Relaxed structures from a DFT study of randomly placed interstitial O atoms in Al3Nb (I4/mmm); D022 structure, 12.0 per 100 lattice sites

They can include metastable forms, forms that only their symmetry keeps from distorting, and reference structures, such as a clean host or a free molecule. Many lattices were held, and may come from another functional. Learned potentials proposed many of the starting structures, and made any amorphous part.

A periodic cell (144 Al, 48 Nb and 23 O atoms), relaxed in PBEsol with the lattice free:
215
Lattice="-7.6701 7.735 -8.8857 3.8502 11.6459 8.9105 11.5317 3.8793 -8.8983" pbc="T T T"
Al 2.119 11.495 -15.583
Nb 5.82 13.579 -13.381
Al 7.693 7.751 -13.326
Nb 5.806 9.72 -13.325
Al 3.865 11.646 -13.347
Al 3.873 15.515 -13.203
Nb 1.97 9.657 -13.138
Nb 1.981 13.614 -13.143
Nb 5.774 17.47 -13.068
Al -1.542 11.655 -11.287
Al 0.067 9.637 -11.204
Al 1.771 11.64 -11.194
Al 5.968 11.637 -11.198
Al 2.006 7.739 -11.121
Al 7.757 9.703 -11.117
Al 3.8 9.775 -11.14
Al 3.826 13.558 -11.127
Al 7.736 13.583 -11.062
Al 1.939 15.504 -11.072
Al 3.846 17.446 -11.056
Al 5.74 8.018 -10.995
Al 5.769 15.494 -11.031
Al 5.808 19.311 -10.972
O -0.07 7.699 -10.826
O 4.17 11.666 -10.825
Nb -0.039 11.587 -9.093
Nb 11.5 3.886 -8.873
Al 9.622 5.863 -8.872
Nb -3.789 7.78 -8.862
Nb 3.858 7.752 -8.91
Nb 7.662 7.765 -8.914
Al -1.887 9.676 -8.908
Al 1.915 9.694 -8.864
Al 9.601 9.711 -8.934
Nb 7.685 11.639 -8.889
Al 1.908 13.542 -8.906
Al 5.776 13.55 -8.919
Nb 3.836 15.438 -8.893
Nb 7.724 15.467 -8.893
Al 1.906 17.373 -8.905
Al 5.797 17.391 -8.883
Al 5.787 21.27 -8.892
Al 1.916 5.819 -8.833
Al 5.757 9.754 -8.81
Nb -0.01 15.443 -8.802
Nb 3.842 19.275 -8.835
Nb 7.735 19.398 -8.829
Al 5.761 5.816 -8.722
Nb 3.775 11.652 -8.689
Nb -0.007 7.763 -8.617
O -3.837 11.694 -6.864
O 0.016 11.689 -6.888
Al 5.678 3.609 -6.779
Al 5.788 15.295 -6.77
Al 9.604 15.547 -6.824
Al 3.842 17.44 -6.766
O 8.011 4.203 -6.666
Al 3.82 5.839 -6.725
Al 11.521 5.844 -6.729
Al -1.847 7.573 -6.658
Al -5.747 7.836 -6.67
Al 1.916 7.803 -6.66
Al 5.758 7.973 -6.719
Al 9.665 7.973 -6.736
Al 11.573 9.739 -6.741
Al 3.811 9.762 -6.662
Al -5.761 11.389 -6.718
Al 9.659 11.602 -6.745
Al 7.695 13.537 -6.746
Al -1.947 15.248 -6.693
Al 1.98 15.507 -6.652
Al 7.76 17.435 -6.742
Al 9.706 19.29 -6.657
Al 5.873 19.438 -6.721
Al 8.009 21.265 -6.727
O 5.763 5.429 -6.552
Al 0.045 5.776 -6.639
Al 7.681 6.019 -6.631
Al -3.739 9.63 -6.604
Al -0.02 9.68 -6.6
Al 7.682 9.801 -6.644
Al 5.722 11.678 -6.636
Al -1.91 11.923 -6.582
Al 3.79 13.56 -6.646
Al -3.883 5.993 -6.546
O 9.625 6.1 -6.47
Al 1.952 11.614 -6.521
Al 0.114 13.638 -6.518
O 5.758 17.119 -6.488
O -1.913 10.122 -6.423
O 9.614 13.587 -6.374
O 5.531 21.339 -6.416
Nb 9.675 17.407 -4.707
Al 7.698 3.862 -4.633
Al 3.859 7.75 -4.641
Nb 1.955 9.713 -4.552
Nb 5.768 9.753 -4.587
Al 11.549 15.476 -4.591
Al 3.877 19.339 -4.583
Al 3.841 3.786 -4.499
Al 0.001 3.865 -4.51
Al 0.012 7.729 -4.495
Nb 9.612 9.712 -4.466
Al 3.857 15.514 -4.459
Nb 1.947 17.438 -4.483
Nb -1.902 5.786 -4.38
Nb 1.967 5.773 -4.442
Nb 5.822 5.914 -4.397
Al -3.768 7.784 -4.41
Al 7.706 7.808 -4.435
Al 11.543 11.623 -4.44
Al 3.871 11.668 -4.404
Al 7.685 11.655 -4.416
Nb -1.919 13.563 -4.392
Nb 1.959 13.602 -4.409
Nb 5.807 13.654 -4.419
Al -3.851 15.498 -4.375
Al 0.008 15.516 -4.373
Al 7.741 15.515 -4.371
Nb 5.939 17.538 -4.415
Al 7.781 19.397 -4.436
Nb -1.856 9.694 -4.229
Al -3.827 11.639 -4.211
Al 0.046 11.665 -4.236
Nb 9.648 13.556 -4.178
Nb -1.919 17.436 -4.21
O 9.651 17.179 -2.485
Al 3.882 5.549 -2.413
O 1.886 9.384 -2.354
O 5.774 9.387 -2.401
O 13.206 13.589 -2.41
Al 3.714 1.867 -2.3
O 4.357 3.603 -2.28
Al 1.738 3.892 -2.259
Al 2 7.557 -2.251
Al 13.506 15.481 -2.266
O 5.392 17.446 -2.337
Al 1.849 19.458 -2.337
Al 0.045 1.901 -2.168
Al -1.87 3.932 -2.162
Al -0.032 5.843 -2.235
Al 7.74 5.911 -2.228
Al 5.673 7.553 -2.19
Al -1.876 7.76 -2.211
Al 3.852 9.804 -2.231
Al 9.516 11.548 -2.197
Al -1.889 11.632 -2.163
Al 1.961 11.829 -2.154
Al 5.783 11.802 -2.175
Al -0.027 13.592 -2.212
Al 7.718 13.606 -2.186
Al 3.889 13.692 -2.233
Al 1.888 15.446 -2.221
Al -1.885 15.493 -2.205
Al 0.052 17.417 -2.205
Al 3.585 17.434 -2.165
Al 11.479 17.631 -2.236
Al -1.908 19.322 -2.22
Al 0.015 9.713 -2.125
Al 7.644 9.66 -2.128
Al 11.389 13.333 -2.093
Al -3.811 13.569 -2.149
Al 9.713 15.357 -2.134
Al 5.84 15.556 -2.111
Al -3.737 17.4 -2.117
Al 7.838 17.479 -2.098
O 11.703 15.811 -2.038
O 3.829 7.952 -1.938
Nb 3.771 3.885 -0.179
Nb 0.028 15.501 -0.191
Al 1.933 1.942 -0.071
Al 1.918 5.795 -0.078
Al 5.745 5.769 -0.069
Al -1.893 9.677 -0.084
Nb 0.024 11.633 -0.056
Nb 3.863 11.673 -0.103
Al -1.89 13.576 -0.055
Al -1.851 17.479 -0.075
Nb -0.011 3.9 -0.036
Nb 0.01 7.722 0.042
Al 1.955 9.724 0.002
Nb 7.65 11.61 -0.015
Al 9.578 13.513 -0.023
Al 5.744 13.611 0.003
Nb 3.808 15.54 0.047
Nb 7.648 15.494 0.014
Al 1.92 17.469 0.045
Al 5.739 9.675 0.056
Al 1.929 13.604 0.052
Nb 11.469 15.388 0.098
Nb 3.827 7.693 0.262
O 0.019 15.85 1.958
Al 0.058 9.767 2.11
Al 5.709 11.76 2.111
Al 11.369 13.371 2.132
Al 1.897 7.932 2.19
Al 3.862 9.627 2.205
Al 7.645 9.621 2.188
Al 9.514 11.538 2.203
Al 2.034 11.619 2.161
Al 0.059 13.403 2.19
Al 7.634 13.5 2.213
Al 3.811 13.619 2.197
Al 5.798 15.493 2.228
Al 3.668 5.892 2.323
Al 1.911 15.517 2.258
O 5.751 9.939 2.491
O 1.831 5.426 2.556
Nb 1.924 13.572 4.217
Nb 1.942 9.739 4.258
Nb 9.66 13.51 4.305
Al 3.829 11.633 4.431
Al 7.673 11.632 4.42
Nb 5.725 13.524 4.454
O 1.967 13.595 6.447

A periodic cell (144 Al, 48 Nb and 23 O atoms), relaxed in PBEsol with the lattice free:
215
Lattice="13.4578 -1.9341 -4.4688 -1.9177 5.7892 -13.3862 5.7553 13.4883 4.4529" pbc="T T T"
Nb 11.528 3.899 -17.624
O 11.582 7.747 -15.911
Al 7.684 5.804 -15.576
Al 9.544 7.74 -15.565
Al 9.595 3.925 -15.542
Al 11.531 5.772 -15.517
Nb 1.913 5.787 -13.603
Nb 9.574 9.692 -13.597
Nb 9.604 5.857 -13.467
Al 7.673 3.86 -13.374
Al 11.542 3.883 -13.388
Al 3.851 7.749 -13.36
Al 7.659 7.736 -13.369
Nb 5.801 9.675 -13.377
Nb 13.481 13.501 -13.424
Nb 5.761 5.774 -13.331
Al 11.51 7.737 -13.323
Nb 13.452 9.644 -13.305
Al 11.535 11.592 -13.203
Al 15.397 11.562 -13.247
Al 15.377 15.451 -13.172
O 1.971 5.603 -11.438
O 13.537 6.113 -11.4
O 9.581 9.727 -11.391
O 9.632 16.979 -11.36
Al 11.519 1.921 -11.323
O 9.329 5.644 -11.311
Al 5.735 3.826 -11.159
Al 5.739 7.749 -11.199
Al 3.889 9.656 -11.221
Al 1.997 11.517 -11.156
Al 5.78 11.554 -11.197
Al 15.371 13.516 -11.151
Al 9.638 3.775 -11.126
Al 11.676 5.708 -11.106
Al -0.013 5.803 -11.066
Al 3.897 5.801 -11.099
Al 7.488 5.782 -11.063
Al 9.603 7.623 -11.068
Al 1.954 7.754 -11.145
Al 13.391 7.904 -11.099
Al 0.046 9.643 -11.132
Al 7.65 9.635 -11.103
Al 15.341 9.649 -11.114
Al 13.466 11.575 -11.114
Al 3.962 13.476 -11.123
Al 7.61 13.505 -11.135
Al 11.56 13.487 -11.074
Al 13.429 15.465 -11.06
Al 17.311 15.467 -11.127
Al 11.501 9.696 -11.045
Al 9.553 11.69 -11.011
Al 9.592 15.19 -10.953
Al 11.523 17.397 -11.023
Nb 11.563 3.782 -9.207
Nb 0.034 7.733 -9.104
Nb 3.851 7.731 -9.144
Al 1.94 9.666 -9.052
Nb 3.874 11.569 -9.147
Al 9.595 1.922 -9.003
Al 9.576 5.737 -8.959
Nb 11.495 7.672 -8.959
Al 5.755 9.636 -8.968
Nb 15.394 11.59 -8.971
Nb 3.828 15.453 -8.956
Nb 0.015 3.843 -8.949
Nb 7.665 3.827 -8.875
Nb 3.876 3.864 -8.917
Al 1.928 5.782 -8.872
Al 5.76 5.787 -8.894
Nb 7.648 7.707 -8.913
Al 9.583 9.634 -8.912
Al 13.476 9.613 -8.881
Nb 7.662 11.564 -8.894
Nb 11.545 11.557 -8.912
Al 5.76 13.512 -8.912
Al 13.449 13.487 -8.929
Nb 7.667 15.435 -8.882
Nb 11.545 15.378 -8.85
Nb 15.345 15.422 -8.901
Al 9.615 17.33 -8.886
Al 5.75 17.358 -8.893
Al 13.47 5.75 -8.814
Nb 15.377 7.709 -8.814
Al 9.589 13.487 -8.811
O 11.254 3.877 -7.05
O 3.858 7.666 -6.93
O 3.741 11.459 -6.947
Al 3.819 1.946 -6.831
Al 7.659 1.945 -6.784
Al 2.005 3.844 -6.752
Al 5.779 3.902 -6.754
Al 9.598 7.623 -6.792
Al 7.603 9.631 -6.797
Al 11.588 9.606 -6.816
Al 9.58 11.59 -6.753
Al 15.31 13.515 -6.802
Al 5.75 15.433 -6.751
Al 13.403 0.054 -6.665
Al 9.597 0.256 -6.74
Al 13.562 3.842 -6.708
Al 0.029 5.543 -6.666
Al 7.686 5.778 -6.682
Al 11.539 5.753 -6.66
Al 13.459 7.674 -6.747
Al 3.994 9.597 -6.672
Al 15.346 9.586 -6.741
Al 13.462 11.529 -6.735
Al 17.187 11.542 -6.748
Al 5.833 11.614 -6.671
Al 3.86 13.524 -6.682
Al 7.674 13.525 -6.712
Al 11.552 13.464 -6.715
Al 9.615 15.403 -6.715
Al 13.43 15.446 -6.722
Al 11.558 1.975 -6.63
Al 9.448 3.831 -6.582
Al 3.868 5.715 -6.582
Al 1.899 7.628 -6.638
Al 5.836 7.658 -6.617
O 2.149 9.494 -6.586
Al 7.681 17.243 -6.612
O 9.592 9.591 -6.459
O 17.413 13.487 -6.466
O 5.743 1.915 -6.412
Nb 1.973 1.931 -4.754
Nb 13.467 1.974 -4.699
Nb 13.471 5.765 -4.656
Nb 13.434 9.611 -4.679
Nb 5.76 13.503 -4.705
Al 11.524 7.691 -4.626
Al 11.523 11.534 -4.585
Al 15.358 11.566 -4.607
Al 11.518 15.399 -4.611
Al 3.837 15.458 -4.643
Nb 9.557 1.937 -4.453
Nb 1.933 5.765 -4.521
Nb 5.781 5.768 -4.475
Nb 9.587 5.819 -4.456
Al 15.38 7.716 -4.55
Nb 5.778 9.647 -4.517
Al 7.675 11.558 -4.475
Nb 9.609 13.448 -4.515
Nb 13.45 13.471 -4.474
Al 7.703 15.402 -4.512
Al 7.69 0.024 -4.421
Al 11.507 0.017 -4.39
Al 0.01 3.83 -4.435
Al 3.856 3.862 -4.407
Al 7.672 3.868 -4.368
Al 11.502 3.861 -4.39
Al 7.651 7.701 -4.438
Al 3.841 11.557 -4.391
Al 3.869 7.694 -4.294
Nb 9.567 9.583 -4.255
Nb 5.769 1.98 -4.208
Nb 17.263 13.488 -4.242
O 1.827 1.894 -2.561
O 13.42 5.842 -2.462
O 5.608 13.553 -2.496
O 13.368 9.67 -2.417
O 17.386 9.979 -2.422
Al 11.501 13.47 -2.377
Al 11.464 5.796 -2.255
Al 1.94 7.736 -2.252
Al 9.405 7.713 -2.269
Al 11.456 9.482 -2.317
Al 3.831 9.649 -2.254
Al 9.564 11.533 -2.322
Al 13.492 11.602 -2.307
Al 5.863 15.474 -2.345
Al 5.755 0.152 -2.174
Al 7.689 1.964 -2.174
Al 1.939 3.87 -2.188
Al 5.763 3.87 -2.189
Al 9.585 3.872 -2.229
Al 3.855 5.781 -2.242
Al 7.654 5.756 -2.211
Al 5.769 7.724 -2.238
Al 13.634 7.72 -2.189
Al 15.523 9.499 -2.193
Al 7.658 9.664 -2.214
O 11.589 11.353 -2.157
Al 5.755 11.536 -2.21
Al 17.175 11.781 -2.186
Al 7.795 13.493 -2.23
Al 3.894 1.974 -2.133
Al 13.411 3.866 -2.139
Al 15.373 5.698 -2.102
O 11.828 7.659 -1.975
O 15.309 11.288 -1.976
Nb 3.842 7.718 -0.214
Nb 3.827 11.563 -0.157
Al 5.778 13.508 -0.091
Nb 3.82 3.894 0.008
Al 1.934 5.805 -0.044
Al 5.771 5.786 -0.034
Al 9.592 5.822 -0.005
Nb 7.661 7.723 0.009
Al 5.763 9.648 -0.001
Al 9.607 9.62 -0.046
Nb 7.698 11.567 -0.023
Nb 11.568 11.683 -0.046
Al 9.645 13.501 -0.03
Al 1.933 1.94 0.116
Nb 11.526 7.725 0.234
Al 13.468 9.607 0.204
Nb 15.32 11.558 0.242
O 3.819 7.655 1.963
Al 7.717 9.687 2.219
Al 5.78 11.56 2.241
Al 7.803 13.484 2.151
Al 9.642 11.584 2.285
Al 3.911 9.532 2.36
O 5.928 13.48 2.454

A periodic cell (144 Al, 48 Nb and 23 O atoms), relaxed in PBEsol with the lattice free:
215
Lattice="-1.9355 -13.4356 -4.4546 13.6115 -1.928 -4.4561 5.8191 -5.7403 13.3042" pbc="T T T"
Al 9.755 -15.363 -6.756
Al 11.693 -13.476 -6.764
Al 7.914 -13.405 -6.845
Al 9.842 -11.584 -6.75
Al 11.662 -9.593 -6.68
O 6.017 -13.464 -6.411
Nb 9.746 -13.467 -4.745
Al 11.68 -15.387 -4.645
Al 11.678 -11.531 -4.579
Al 7.817 -15.368 -4.517
Nb 13.576 -13.469 -4.45
Al 3.875 -11.525 -4.527
Nb 5.823 -9.607 -4.549
Nb 9.763 -9.589 -4.488
Nb 13.59 -9.576 -4.461
Al 11.685 -7.674 -4.487
Nb 13.613 -5.773 -4.454
Al 11.705 -3.839 -4.471
Al 7.811 -11.551 -4.4
Nb 9.778 -5.744 -4.381
Nb 1.939 -13.43 -4.278
Al 7.807 -7.668 -4.327
Nb 5.837 -13.461 -4.209
O 9.687 -13.466 -2.533
O 5.589 -5.864 -2.464
Al 11.702 -17.3 -2.397
Al 13.512 -15.449 -2.399
Al 13.557 -11.501 -2.371
Al 9.98 -15.359 -2.31
Al 7.768 -13.491 -2.258
Al 3.838 -13.431 -2.254
Al 9.986 -11.561 -2.285
Al 1.849 -11.519 -2.272
Al 5.792 -11.495 -2.326
O 8.144 -11.548 -2.256
Al 3.76 -9.576 -2.27
Al 7.834 -9.595 -2.321
Al 11.757 -9.593 -2.266
Al 9.91 -7.716 -2.287
Al 13.598 -7.675 -2.277
Al 7.858 -5.695 -2.278
Al 11.709 -5.731 -2.282
Al 13.632 -3.856 -2.291
Al 9.804 -3.827 -2.276
Al 5.686 -15.376 -2.248
Al 0.007 -13.461 -2.25
Al -0.031 -9.591 -2.217
Al 5.583 -7.754 -2.16
Al 1.896 -7.687 -2.195
O 7.391 -7.579 -2.227
Al 7.901 -1.923 -2.219
O 8.171 -15.377 -2.108
Al 11.884 -13.461 -2.135
Al 3.718 -5.705 -2.139
Al 5.832 -3.851 -2.085
O 3.913 -11.432 -1.858
Al 5.849 -13.444 -0.157
Al 9.723 -5.793 -0.207
Al 13.632 -5.792 -0.19
Nb 11.706 -15.432 -0.113
Al 1.921 -13.472 -0.125
Nb 7.821 -11.533 -0.062
Nb 11.749 -11.516 -0.125
Al 5.823 -9.659 -0.06
Al 1.88 -9.603 -0.083
Al 9.766 -9.633 -0.063
Nb 11.694 -3.875 -0.072
Nb 7.788 -3.847 -0.083
Al 9.731 -17.289 -0.035
Nb 3.879 -15.394 -0.008
Al 13.636 -9.589 -0.003
Nb 3.857 -7.724 -0.01
Nb 7.8 -7.738 0.009
Nb 11.697 -7.692 -0.032
Al 1.925 -5.758 -0.009
Nb 3.849 -3.822 -0.048
Al 1.924 -1.937 0.031
Al 13.65 -17.293 0.076
Nb 7.779 -15.371 0.08
Al 13.647 -13.458 0.051
Al 9.79 -13.447 0.148
Al 5.801 -5.772 0.063
Al 5.811 -1.942 0.094
Nb 15.586 -15.347 0.158
Nb 15.566 -11.501 0.183
Nb 3.83 -11.534 0.304
Al 11.608 -5.752 2.023
Al 1.943 -15.476 2.083
Al 5.854 -15.407 2.104
Al 7.82 -13.405 2.137
Al 9.901 -11.526 2.133
Al 7.842 -9.644 2.119
Al 11.707 -9.573 2.147
Al 5.839 -7.662 2.12
Al 9.693 -7.747 2.088
Al 13.64 -7.693 2.123
Al 1.913 -7.553 2.14
Al 7.708 -5.803 2.069
Al 15.643 -5.787 2.097
Al 9.705 -3.815 2.079
Al 13.785 -19.154 2.17
Al 7.794 -17.234 2.212
Al 15.631 -17.223 2.222
Al 11.777 -17.13 2.197
Al 9.72 -15.382 2.183
Al 13.722 -15.335 2.225
Al 3.856 -13.521 2.168
Al 11.728 -13.491 2.164
Al 15.55 -13.407 2.247
Al 1.9 -11.591 2.209
O 7.334 -11.524 2.184
Al 13.638 -11.526 2.194
Al 15.571 -9.602 2.213
Al 3.763 -9.548 2.17
Al 3.911 -5.793 2.185
Al 1.952 -3.87 2.176
Al 5.808 -3.875 2.179
Al 3.865 -1.929 2.214
Al 5.54 -11.497 2.33
O 9.593 -5.803 2.421
O 13.713 -5.724 2.421
O 1.729 -13.634 2.461
O 5.882 -13.513 2.513
O 5.974 -9.506 2.511
O 1.799 -9.427 2.473
Al 11.685 -19.151 4.139
Nb 9.731 -13.41 4.164
Al 11.657 -7.635 4.245
Nb 5.866 -5.777 4.159
Al 15.594 -19.19 4.336
Al 7.754 -15.293 4.288
Nb 13.603 -13.44 4.282
Al 7.747 -11.49 4.334
Al 11.679 -11.481 4.289
Al 3.9 -3.87 4.317
Nb 13.649 -17.254 4.369
Nb 1.968 -17.246 4.364
Al 11.674 -15.333 4.353
Al 15.566 -15.333 4.447
Al 15.566 -11.479 4.373
Nb 9.689 -9.579 4.389
Nb 13.625 -9.577 4.361
Al 3.892 -7.658 4.446
Al 7.743 -7.684 4.428
Al 15.595 -7.668 4.362
Nb 1.975 -5.774 4.41
Al 7.773 -3.839 4.35
Nb 1.934 -1.968 4.366
Nb 5.815 -17.222 4.457
Al 3.867 -15.33 4.453
Nb 17.463 -13.412 4.526
Nb 17.5 -9.568 4.46
Nb 9.682 -17.204 4.558
Al 3.851 -11.484 4.551
Nb 13.727 -5.766 4.589
Nb 9.704 -5.744 4.61
Nb 5.775 -13.384 4.692
Nb 5.773 -9.555 4.686
O 9.466 -13.342 6.372
Al 11.571 -9.401 6.422
O 5.838 -5.741 6.363
Al 11.654 -17.282 6.501
Al 7.722 -17.085 6.505
O 13.728 -12.985 6.453
Al 13.95 -7.727 6.522
Al 9.601 -19.041 6.605
Al 5.652 -15.283 6.644
Al 9.796 -15.279 6.581
Al 11.945 -13.633 6.609
Al 9.706 -11.47 6.555
Al 17.499 -11.537 6.642
Al 13.541 -11.174 6.644
Al 15.673 -9.651 6.641
Al 17.518 -7.681 6.621
Al 11.351 -5.929 6.646
Al 3.877 -17.267 6.662
Al 13.702 -15.632 6.669
Al 3.858 -13.359 6.746
Al 7.612 -13.364 6.716
Al 15.548 -13.425 6.719
O 11.531 -11.876 6.743
Al 5.757 -11.463 6.743
Al 7.674 -9.663 6.684
Al 3.856 -9.55 6.726
Al 9.402 -7.702 6.65
Al 3.88 -5.758 6.726
O 13.06 -5.405 6.712
Al 5.834 -7.715 6.797
O 12.158 -7.682 6.835
Al 7.774 -5.67 6.752
Al 5.83 -3.76 6.756
O 7.75 -19.482 6.864
O 7.927 -15.229 6.908
Al 5.819 -17.262 8.836
Nb 11.689 -11.257 8.778
Al 9.626 -9.572 8.77
Nb 11.506 -7.731 8.827
Nb 15.564 -7.678 8.807
Al 9.682 -5.737 8.821
Nb 3.903 -15.343 8.866
Al 5.795 -13.398 8.928
Al 9.692 -13.424 8.92
Nb 7.782 -11.505 8.926
Al 5.791 -9.6 8.925
Al 13.663 -9.557 8.894
Nb 7.698 -7.681 8.922
Al 5.82 -5.728 8.986
Nb 7.718 -15.331 9.07
O 11.869 -7.405 10.894
Al 9.571 -7.874 11.035
Al 5.795 -11.52 11.121
Al 7.643 -9.598 11.098
Al 5.824 -7.654 11.12
Al 7.753 -5.721 11.057
Nb 5.852 -5.755 13.258
